Relaxed structures from a DFT study of interstitial Si at the Si core of the Frank partial of vacancy type in SiC (P63mc)

They can include metastable forms and reference structures, such as a clean host or a free molecule. Learned potentials proposed many of the starting structures, and made any amorphous part.

The defect in the perfect supercell (C384Si385, charge +3, net moment 1 μB), relaxed in r2SCAN:
769
Lattice="15.992 -20.1532 0 15.992 20.1532 0 0 0 12.3107" pbc="T T T"
C 17.777 -15.708 0.013
Si 15.986 -15.084 0.012
C 10.659 -13.225 0
C 15.993 -13.218 0.002
C 21.323 -13.224 -0.001
Si 14.209 -12.581 0.003
Si 19.554 -12.58 0.003
C 8.884 -10.701 0
C 14.215 -10.697 0
C 19.546 -10.696 0
Si 10.659 -10.073 0.001
Si 15.991 -10.067 0.001
Si 21.326 -10.071 0
C 10.662 -8.188 0
C 15.992 -8.185 0
C 21.322 -8.187 0
Si 7.111 -7.563 0
Si 12.439 -7.555 0
Si 17.769 -7.552 0
Si 23.099 -7.557 0
C 7.112 -5.667 -0.001
C 12.44 -5.662 0
C 17.769 -5.661 0
C 23.098 -5.663 0
Si 5.34 -5.055 0.001
Si 10.665 -5.04 0
Si 15.992 -5.036 0
Si 21.32 -5.038 0
Si 26.646 -5.046 0
C 5.34 -3.161 0.001
C 10.664 -3.151 0
C 21.321 -3.15 0
C 26.648 -3.153 0.001
C 15.992 -3.15 0
Si 3.575 -2.557 0.016
Si 8.893 -2.523 0
Si 14.217 -2.518 0
Si 19.543 -2.518 0
Si 24.866 -2.523 0
C 3.588 -0.65 0.03
C 8.888 -0.626 0
C 14.216 -0.625 0
C 19.544 -0.624 0
C 24.871 -0.626 0
C 30.173 -0.645 0.008
Si 5.374 -0.008 0.009
Si 10.671 -0.002 0
Si 15.993 0 0
Si 21.317 -0.001 0
Si 26.635 -0.004 0.003
C 5.323 1.884 -0.001
C 10.663 1.887 -0.001
C 15.992 1.888 0
C 21.32 1.888 0
C 26.641 1.886 0.002
Si 7.126 2.524 -0.001
Si 12.444 2.519 0
Si 17.768 2.519 0
Si 23.091 2.52 0.001
Si 28.395 2.528 0.012
C 7.108 4.414 0
C 12.439 4.414 0
C 17.769 4.414 0
C 23.098 4.414 0
C 28.426 4.416 0
Si 10.667 5.039 0
Si 15.992 5.036 0
Si 21.318 5.037 0
Si 26.637 5.045 0.001
Si 5.344 5.05 0.007
C 10.662 6.926 0
C 15.992 6.926 0
C 21.322 6.926 0
Si 8.889 7.559 0
Si 14.216 7.555 0
Si 19.544 7.555 0
Si 24.87 7.56 0.001
C 8.884 9.452 0
C 14.215 9.451 0
C 19.546 9.451 0
Si 10.662 10.073 0
Si 15.992 10.069 0
Si 21.323 10.072 0
C 10.66 11.963 0
C 15.992 11.964 -0.001
C 21.324 11.964 -0.001
Si 12.435 12.587 0
Si 17.769 12.585 0
C 12.435 14.486 0.001
C 17.769 14.491 -0.001
Si 15.99 15.093 -0.001
C 15.989 17.015 0
Si 14.188 17.599 0.004
Si 17.854 -17.538 0.141
Si 15.925 20.026 0.138
C 15.107 -15.743 1.536
Si 13.313 -15.105 1.541
C 13.328 -13.227 1.539
C 18.661 -13.212 1.543
Si 11.544 -12.591 1.54
Si 16.882 -12.579 1.544
C 11.55 -10.701 1.539
C 16.881 -10.696 1.54
C 22.211 -10.699 1.539
Si 7.995 -10.079 1.539
Si 13.324 -10.071 1.54
Si 18.659 -10.067 1.54
C 7.997 -8.19 1.539
C 13.327 -8.187 1.539
C 18.657 -8.185 1.539
C 23.987 -8.189 1.539
Si 9.774 -7.558 1.539
Si 15.103 -7.553 1.539
Si 20.434 -7.553 1.539
Si 25.763 -7.561 1.539
C 9.775 -5.664 1.539
C 15.104 -5.662 1.539
C 20.433 -5.662 1.539
C 25.763 -5.665 1.539
Si 8.002 -5.045 1.539
Si 13.329 -5.037 1.539
Si 18.656 -5.036 1.539
Si 23.983 -5.041 1.539
C 2.669 -3.159 1.543
C 8.001 -3.153 1.539
C 13.328 -3.15 1.539
C 23.985 -3.151 1.539
C 29.312 -3.159 1.543
C 18.657 -3.149 1.539
Si 6.232 -2.529 1.542
Si 11.555 -2.52 1.539
Si 16.88 -2.518 1.539
Si 22.205 -2.52 1.539
Si 27.527 -2.529 1.541
C 6.23 -0.628 1.544
C 11.552 -0.625 1.539
C 16.88 -0.624 1.539
C 22.208 -0.625 1.539
C 27.53 -0.629 1.541
Si 2.672 -0.003 1.542
Si 8.013 -0.003 1.542
Si 13.331 -0.001 1.539
Si 18.655 0 1.539
Si 23.978 -0.002 1.54
C 7.997 1.887 1.538
C 13.328 1.888 1.538
C 18.656 1.888 1.539
C 23.983 1.887 1.54
C 29.317 1.88 1.533
Si 9.783 2.521 1.538
Si 15.106 2.519 1.538
Si 20.43 2.519 1.539
Si 25.75 2.521 1.543
C 4.447 4.42 1.542
C 9.774 4.413 1.538
C 15.104 4.414 1.538
C 20.433 4.414 1.539
C 25.763 4.414 1.54
Si 8.005 5.042 1.54
Si 13.329 5.037 1.538
Si 18.655 5.036 1.539
Si 23.98 5.039 1.54
C 7.997 6.927 1.539
C 13.327 6.926 1.538
C 18.657 6.926 1.539
C 23.987 6.926 1.539
Si 6.226 7.564 1.54
Si 11.553 7.556 1.539
Si 16.88 7.554 1.539
Si 22.208 7.557 1.539
C 11.55 9.451 1.539
C 16.881 9.451 1.538
C 22.211 9.452 1.539
Si 7.998 10.078 1.539
Si 13.327 10.071 1.539
Si 18.657 10.07 1.538
C 13.326 11.963 1.539
C 18.658 11.963 1.538
Si 15.102 12.585 1.538
Si 20.437 12.587 1.539
C 15.102 14.49 1.538
C 20.437 14.486 1.539
Si 13.319 15.098 1.541
Si 18.662 15.094 1.543
Si 15.068 -17.614 1.575
Si 18.678 -15.079 1.565
C 0.9 -0.65 1.579
Si 29.286 -0.01 1.561
C 2.693 1.887 1.58
Si 4.478 2.534 1.558
Si 16.887 17.595 1.559
C 15.997 -18.269 3.072
Si 17.775 -17.618 3.104
C 17.772 -15.733 3.081
Si 15.996 -15.101 3.086
C 10.662 -13.227 3.078
C 15.992 -13.225 3.078
C 21.325 -13.223 3.079
Si 14.212 -12.587 3.08
Si 19.554 -12.58 3.083
C 8.885 -10.702 3.078
C 14.215 -10.7 3.078
C 19.547 -10.695 3.079
Si 10.66 -10.075 3.078
Si 15.991 -10.069 3.079
Si 21.326 -10.07 3.078
C 10.662 -8.189 3.078
C 15.992 -8.186 3.078
C 21.323 -8.186 3.078
Si 7.11 -7.562 3.078
Si 12.439 -7.555 3.078
Si 17.769 -7.552 3.078
Si 23.099 -7.556 3.078
C 7.109 -5.665 3.077
C 12.44 -5.663 3.078
C 17.769 -5.661 3.078
C 23.098 -5.663 3.078
Si 5.336 -5.048 3.078
Si 10.665 -5.04 3.078
Si 15.992 -5.036 3.078
Si 21.32 -5.038 3.078
Si 26.647 -5.046 3.078
C 5.334 -3.153 3.077
C 10.664 -3.151 3.077
C 21.321 -3.15 3.078
C 26.649 -3.154 3.079
C 15.992 -3.15 3.078
Si 3.565 -2.528 3.082
Si 8.893 -2.522 3.078
Si 14.217 -2.518 3.078
Si 19.543 -2.518 3.078
Si 24.867 -2.522 3.078
C 3.556 -0.625 3.074
C 8.89 -0.626 3.078
C 14.216 -0.624 3.077
C 19.544 -0.624 3.078
C 24.871 -0.626 3.078
C 30.204 -0.63 3.08
Si 5.344 -0.004 3.08
Si 10.671 -0.001 3.078
Si 15.993 0 3.077
Si 21.317 -0.001 3.078
Si 26.637 -0.004 3.082
Si 31.971 -0.009 3.105
C 5.343 1.885 3.082
C 10.663 1.887 3.077
C 15.992 1.888 3.077
C 21.321 1.888 3.078
C 26.652 1.886 3.077
Si 7.125 2.522 3.081
Si 12.444 2.519 3.077
Si 17.768 2.519 3.078
Si 23.092 2.52 3.079
Si 28.416 2.522 3.085
C 7.112 4.414 3.079
C 12.439 4.414 3.077
C 17.768 4.414 3.077
C 23.098 4.413 3.078
C 28.431 4.412 3.078
Si 5.346 5.048 3.084
Si 10.667 5.038 3.078
Si 15.992 5.036 3.077
Si 21.318 5.037 3.078
Si 26.645 5.042 3.079
C 10.662 6.926 3.077
C 15.992 6.926 3.077
C 21.322 6.926 3.078
Si 8.889 7.559 3.078
Si 14.216 7.554 3.077
Si 19.544 7.555 3.077
Si 24.872 7.559 3.078
C 8.884 9.452 3.078
C 14.215 9.45 3.077
C 19.546 9.451 3.077
Si 10.662 10.073 3.078
Si 15.992 10.069 3.077
Si 21.323 10.072 3.078
C 10.66 11.963 3.077
C 15.991 11.963 3.077
C 21.324 11.963 3.078
Si 12.435 12.587 3.078
Si 17.769 12.585 3.078
C 12.435 14.486 3.078
C 17.768 14.485 3.078
Si 15.99 15.094 3.081
C 15.988 16.991 3.082
Si 14.208 17.619 3.081
Si 15.091 -17.626 4.621
C 15.105 -15.74 4.618
Si 13.321 -15.107 4.617
Si 18.669 -15.1 4.618
C 13.327 -13.227 4.617
C 18.659 -13.221 4.617
Si 11.545 -12.592 4.617
Si 16.882 -12.586 4.618
C 11.55 -10.701 4.617
C 16.881 -10.699 4.617
C 22.212 -10.699 4.617
Si 7.995 -10.079 4.616
Si 13.325 -10.072 4.617
Si 18.658 -10.067 4.617
C 7.997 -8.19 4.616
C 13.327 -8.188 4.617
C 18.657 -8.185 4.617
C 23.987 -8.188 4.616
Si 9.774 -7.558 4.616
Si 15.103 -7.553 4.617
Si 20.434 -7.553 4.617
Si 25.763 -7.561 4.616
C 9.775 -5.664 4.616
C 15.104 -5.662 4.616
C 20.433 -5.662 4.616
C 25.762 -5.665 4.616
Si 8.001 -5.043 4.616
Si 13.329 -5.037 4.616
Si 18.656 -5.036 4.616
Si 23.983 -5.041 4.616
C 2.667 -3.153 4.615
C 8 -3.152 4.616
C 13.328 -3.15 4.616
C 23.985 -3.151 4.616
C 29.315 -3.156 4.616
C 18.657 -3.15 4.616
Si 6.23 -2.526 4.615
Si 11.555 -2.52 4.616
Si 16.88 -2.518 4.616
Si 22.205 -2.519 4.616
Si 27.532 -2.526 4.616
C 0.892 -0.63 4.616
C 6.224 -0.627 4.615
C 11.553 -0.625 4.616
C 16.88 -0.624 4.616
C 22.208 -0.625 4.616
C 27.537 -0.628 4.617
Si 2.673 -0.006 4.613
Si 8.008 -0.002 4.616
Si 13.331 0 4.616
Si 18.655 0 4.616
Si 23.978 -0.001 4.616
Si 29.303 -0.007 4.617
C 2.672 1.885 4.615
C 8.003 1.886 4.617
C 13.327 1.888 4.616
C 18.656 1.888 4.616
C 23.987 1.887 4.617
C 29.319 1.884 4.618
Si 4.457 2.525 4.615
Si 9.784 2.52 4.616
Si 15.106 2.519 4.616
Si 20.43 2.519 4.616
Si 25.757 2.521 4.617
C 4.446 4.415 4.617
C 9.776 4.413 4.617
C 15.104 4.414 4.616
C 20.433 4.414 4.616
C 25.765 4.413 4.617
Si 8.006 5.042 4.617
Si 13.329 5.037 4.616
Si 18.655 5.036 4.616
Si 23.982 5.039 4.617
C 7.998 6.927 4.617
C 13.327 6.926 4.616
C 18.657 6.926 4.616
C 23.988 6.926 4.617
Si 6.227 7.565 4.617
Si 11.552 7.556 4.616
Si 16.88 7.554 4.616
Si 22.208 7.556 4.616
C 11.549 9.451 4.616
C 16.88 9.451 4.616
C 22.212 9.451 4.616
Si 7.998 10.078 4.617
Si 13.326 10.07 4.616
Si 18.657 10.069 4.616
C 13.325 11.961 4.616
C 18.658 11.962 4.616
Si 15.101 12.584 4.616
Si 20.436 12.588 4.616
C 15.1 14.483 4.616
C 20.435 14.488 4.616
Si 13.321 15.102 4.616
Si 18.661 15.101 4.615
Si 16.883 17.618 4.615
Si 17.775 -17.626 6.13
Si 3.565 -2.531 6.148
C 5.34 1.886 6.15
Si 15.984 20.143 6.131
C 15.999 -18.272 6.166
C 17.772 -15.737 6.154
Si 15.997 -15.105 6.151
C 10.661 -13.227 6.155
C 15.992 -13.227 6.158
C 21.325 -13.224 6.155
Si 14.212 -12.588 6.154
Si 19.554 -12.579 6.151
C 8.885 -10.702 6.155
C 14.215 -10.7 6.156
C 19.547 -10.694 6.155
Si 10.66 -10.075 6.155
Si 15.991 -10.068 6.154
Si 21.326 -10.07 6.155
C 10.662 -8.189 6.155
C 15.992 -8.186 6.155
C 21.323 -8.186 6.155
Si 7.11 -7.562 6.155
Si 12.439 -7.555 6.155
Si 17.769 -7.552 6.155
Si 23.099 -7.556 6.155
C 7.11 -5.665 6.155
C 12.44 -5.663 6.155
C 17.769 -5.661 6.155
C 23.098 -5.663 6.155
Si 5.337 -5.049 6.153
Si 10.665 -5.04 6.155
Si 15.992 -5.036 6.155
Si 21.32 -5.038 6.155
Si 26.647 -5.046 6.154
C 5.335 -3.154 6.154
C 10.664 -3.151 6.155
C 21.321 -3.15 6.155
C 26.649 -3.154 6.154
C 15.992 -3.15 6.155
Si 8.893 -2.522 6.154
Si 14.217 -2.518 6.155
Si 19.543 -2.518 6.155
Si 24.867 -2.522 6.154
C 3.56 -0.629 6.152
C 8.889 -0.626 6.154
C 14.216 -0.624 6.155
C 19.544 -0.624 6.155
C 24.871 -0.626 6.154
C 30.205 -0.629 6.155
Si 5.346 -0.004 6.15
Si 10.67 -0.001 6.154
Si 15.993 0 6.155
Si 21.317 -0.001 6.155
Si 26.637 -0.003 6.151
C 10.664 1.887 6.156
C 15.992 1.888 6.155
C 21.32 1.888 6.155
C 26.654 1.886 6.158
Si 7.124 2.522 6.152
Si 12.444 2.519 6.155
Si 17.768 2.519 6.155
Si 23.091 2.52 6.154
Si 28.421 2.524 6.152
C 7.111 4.414 6.155
C 12.439 4.413 6.155
C 17.769 4.414 6.155
C 23.098 4.413 6.155
C 28.431 4.412 6.157
Si 5.345 5.047 6.15
Si 10.667 5.038 6.155
Si 15.992 5.036 6.155
Si 21.318 5.037 6.155
Si 26.645 5.042 6.155
C 10.662 6.926 6.156
C 15.992 6.926 6.155
C 21.322 6.926 6.155
Si 8.889 7.559 6.155
Si 14.216 7.554 6.155
Si 19.544 7.555 6.155
Si 24.872 7.559 6.155
C 8.884 9.452 6.156
C 14.215 9.45 6.155
C 19.546 9.451 6.155
Si 10.662 10.073 6.155
Si 15.992 10.069 6.155
Si 21.323 10.072 6.155
C 10.66 11.963 6.155
C 15.992 11.962 6.155
C 21.324 11.963 6.154
Si 12.435 12.587 6.154
Si 17.769 12.585 6.154
C 12.435 14.486 6.154
C 17.768 14.486 6.153
Si 15.99 15.095 6.151
C 15.989 16.993 6.15
Si 14.208 17.619 6.152
Si 15.079 -17.621 7.662
C 15.108 -15.749 7.703
Si 13.313 -15.107 7.694
Si 18.677 -15.077 7.669
C 13.328 -13.228 7.695
C 18.66 -13.211 7.691
Si 11.544 -12.591 7.693
Si 16.882 -12.578 7.689
C 11.55 -10.701 7.694
C 16.881 -10.695 7.694
C 22.211 -10.7 7.695
Si 7.995 -10.078 7.693
Si 13.324 -10.07 7.693
Si 18.659 -10.067 7.693
C 7.997 -8.19 7.693
C 13.327 -8.187 7.694
C 18.657 -8.185 7.694
C 23.987 -8.189 7.694
Si 9.774 -7.558 7.693
Si 15.103 -7.553 7.694
Si 20.434 -7.553 7.694
Si 25.763 -7.561 7.694
C 9.775 -5.664 7.694
C 15.104 -5.661 7.694
C 20.433 -5.661 7.694
C 25.763 -5.665 7.694
Si 8.002 -5.045 7.693
Si 13.328 -5.037 7.694
Si 18.656 -5.036 7.694
Si 23.983 -5.041 7.694
C 2.669 -3.159 7.688
C 8 -3.153 7.693
C 13.328 -3.15 7.694
C 23.985 -3.151 7.693
C 29.312 -3.159 7.689
C 18.657 -3.149 7.694
Si 6.232 -2.529 7.689
Si 11.555 -2.52 7.694
Si 16.88 -2.518 7.694
Si 22.205 -2.519 7.694
Si 27.527 -2.529 7.691
C 0.901 -0.645 7.66
C 6.229 -0.629 7.687
C 11.552 -0.625 7.694
C 16.88 -0.624 7.694
C 22.208 -0.625 7.694
C 27.529 -0.629 7.691
Si 2.679 -0.011 7.675
Si 8.012 -0.003 7.691
Si 13.331 -0.001 7.694
Si 18.655 0 7.694
Si 23.978 -0.002 7.693
Si 29.285 -0.01 7.675
C 2.684 1.88 7.656
C 7.998 1.886 7.693
C 13.328 1.888 7.694
C 18.656 1.888 7.694
C 23.982 1.887 7.692
C 29.324 1.881 7.706
Si 4.472 2.529 7.677
Si 9.783 2.52 7.694
Si 15.106 2.519 7.694
Si 20.43 2.519 7.694
Si 25.748 2.521 7.69
C 4.444 4.417 7.692
C 9.774 4.413 7.695
C 15.104 4.414 7.694
C 20.433 4.414 7.694
C 25.762 4.414 7.693
Si 8.005 5.041 7.693
Si 13.329 5.037 7.694
Si 18.655 5.036 7.694
Si 23.979 5.04 7.693
C 7.997 6.926 7.695
C 13.327 6.926 7.694
C 18.657 6.926 7.694
C 23.987 6.926 7.694
Si 6.226 7.564 7.693
Si 11.553 7.556 7.694
Si 16.88 7.554 7.694
Si 22.208 7.557 7.694
C 11.549 9.451 7.694
C 16.881 9.451 7.694
C 22.211 9.452 7.694
Si 7.998 10.077 7.694
Si 13.327 10.07 7.694
Si 18.657 10.07 7.694
C 13.325 11.962 7.693
C 18.658 11.963 7.693
Si 15.101 12.584 7.693
Si 20.437 12.587 7.693
C 15.101 14.487 7.692
C 20.437 14.486 7.693
Si 13.318 15.098 7.69
Si 18.662 15.094 7.689
Si 16.888 17.596 7.674
Si 17.869 -17.515 9.105
Si 15.914 20.021 9.105
C 17.77 -15.694 9.224
Si 15.984 -15.076 9.221
C 10.659 -13.225 9.233
C 15.991 -13.212 9.231
C 21.323 -13.226 9.234
Si 14.208 -12.579 9.231
Si 19.553 -12.58 9.231
C 8.884 -10.701 9.232
C 14.214 -10.695 9.233
C 19.546 -10.696 9.233
Si 10.659 -10.074 9.232
Si 15.991 -10.067 9.232
Si 21.326 -10.071 9.233
C 10.662 -8.188 9.232
C 15.992 -8.185 9.233
C 21.322 -8.187 9.233
Si 7.111 -7.563 9.232
Si 12.439 -7.555 9.233
Si 17.769 -7.551 9.233
Si 23.099 -7.557 9.233
C 7.111 -5.666 9.233
C 12.44 -5.662 9.233
C 17.769 -5.661 9.233
C 23.098 -5.663 9.233
Si 5.339 -5.053 9.23
Si 10.665 -5.04 9.232
Si 15.992 -5.036 9.233
Si 21.32 -5.038 9.233
Si 26.646 -5.046 9.232
C 5.339 -3.158 9.231
C 10.664 -3.151 9.233
C 21.321 -3.15 9.233
C 26.649 -3.153 9.232
C 15.992 -3.149 9.233
Si 3.574 -2.554 9.215
Si 8.893 -2.523 9.232
Si 14.217 -2.518 9.233
Si 19.543 -2.518 9.233
Si 24.866 -2.523 9.232
C 3.579 -0.644 9.209
C 8.888 -0.626 9.232
C 14.216 -0.624 9.233
C 19.544 -0.624 9.233
C 24.871 -0.626 9.233
C 30.167 -0.645 9.225
Si 5.371 -0.009 9.223
Si 10.671 -0.002 9.232
Si 15.993 0 9.233
Si 21.317 -0.001 9.233
Si 26.636 -0.004 9.23
C 5.327 1.88 9.229
C 10.663 1.887 9.233
C 15.992 1.888 9.233
C 21.32 1.888 9.233
C 26.639 1.886 9.229
Si 7.127 2.522 9.232
Si 12.444 2.519 9.233
Si 17.768 2.519 9.233
Si 23.091 2.52 9.232
Si 28.391 2.526 9.22
C 7.107 4.412 9.233
C 12.439 4.413 9.233
C 17.769 4.414 9.233
C 23.098 4.414 9.233
C 28.424 4.415 9.234
Si 5.343 5.048 9.226
Si 10.667 5.039 9.233
Si 15.992 5.036 9.233
Si 21.318 5.037 9.233
Si 26.637 5.045 9.232
C 10.662 6.926 9.233
C 15.992 6.926 9.233
C 21.322 6.926 9.233
Si 8.889 7.559 9.233
Si 14.216 7.555 9.233
Si 19.544 7.555 9.233
Si 24.87 7.56 9.232
C 8.884 9.452 9.233
C 14.215 9.451 9.233
C 19.546 9.452 9.233
Si 10.662 10.073 9.233
Si 15.992 10.069 9.232
Si 21.323 10.072 9.233
C 10.66 11.963 9.233
C 15.992 11.963 9.232
C 21.324 11.964 9.233
Si 12.435 12.587 9.232
Si 17.769 12.584 9.232
C 12.435 14.486 9.232
C 17.769 14.489 9.232
Si 15.989 15.089 9.229
C 15.988 17.005 9.227
Si 14.189 17.597 9.228
C 16.037 -18.298 9.312
C 0.869 -0.599 10.739
C 2.637 1.894 10.736
Si 16.923 -18.921 10.848
Si 14.938 -17.516 10.794
C 15.094 -15.695 10.768
Si 13.291 -15.079 10.771
Si 18.674 -15.083 10.774
C 13.321 -13.212 10.772
C 18.659 -13.217 10.773
Si 11.537 -12.583 10.772
Si 16.881 -12.578 10.772
C 11.548 -10.697 10.772
C 16.881 -10.696 10.772
C 22.211 -10.7 10.772
Si 7.995 -10.079 10.772
Si 13.323 -10.069 10.772
Si 18.659 -10.067 10.772
C 7.998 -8.19 10.771
C 13.327 -8.186 10.772
C 18.657 -8.185 10.772
C 23.987 -8.189 10.772
Si 9.775 -7.558 10.772
Si 15.103 -7.552 10.772
Si 20.434 -7.553 10.772
Si 25.763 -7.561 10.772
C 9.775 -5.664 10.771
C 15.104 -5.661 10.772
C 20.434 -5.662 10.772
C 25.763 -5.664 10.771
Si 8.002 -5.045 10.771
Si 13.328 -5.037 10.772
Si 18.656 -5.036 10.772
Si 23.983 -5.041 10.772
C 8 -3.153 10.771
C 13.328 -3.15 10.772
C 23.985 -3.151 10.772
C 29.309 -3.159 10.772
C 2.667 -3.138 10.77
C 18.657 -3.149 10.772
Si 6.232 -2.532 10.771
Si 11.555 -2.52 10.771
Si 16.88 -2.518 10.772
Si 22.205 -2.52 10.772
Si 27.524 -2.529 10.772
C 6.226 -0.629 10.771
C 11.552 -0.625 10.771
C 16.88 -0.624 10.772
C 22.208 -0.625 10.772
C 27.533 -0.628 10.773
Si 2.822 -0.125 10.786
Si 8.014 -0.004 10.771
Si 13.331 -0.001 10.772
Si 18.655 0 10.772
Si 23.977 -0.002 10.772
Si 29.288 -0.011 10.771
C 7.998 1.886 10.772
C 13.328 1.888 10.772
C 18.656 1.888 10.772
C 23.983 1.887 10.772
C 29.273 1.88 10.766
Si 4.497 2.54 10.763
Si 9.784 2.52 10.772
Si 15.106 2.519 10.772
Si 20.43 2.519 10.772
Si 25.748 2.522 10.772
C 4.438 4.411 10.773
C 9.773 4.413 10.772
C 15.104 4.414 10.772
C 20.433 4.414 10.772
C 25.762 4.414 10.772
Si 8.004 5.042 10.772
Si 13.329 5.037 10.772
Si 18.655 5.036 10.772
Si 23.979 5.04 10.772
C 7.997 6.926 10.772
C 13.327 6.926 10.772
C 18.657 6.926 10.772
C 23.987 6.926 10.772
Si 6.226 7.564 10.772
Si 11.553 7.556 10.772
Si 16.88 7.554 10.771
Si 22.207 7.557 10.772
C 11.55 9.451 10.772
C 16.881 9.451 10.771
C 22.211 9.452 10.771
Si 7.998 10.078 10.772
Si 13.327 10.07 10.771
Si 18.657 10.069 10.771
C 13.326 11.963 10.771
C 18.658 11.964 10.771
Si 15.102 12.584 10.771
Si 20.436 12.587 10.771
C 15.101 14.489 10.771
C 20.435 14.491 10.771
Si 13.317 15.095 10.771
Si 18.66 15.093 10.771
Si 16.877 17.563 10.765
C 15.975 -18.258 12.27
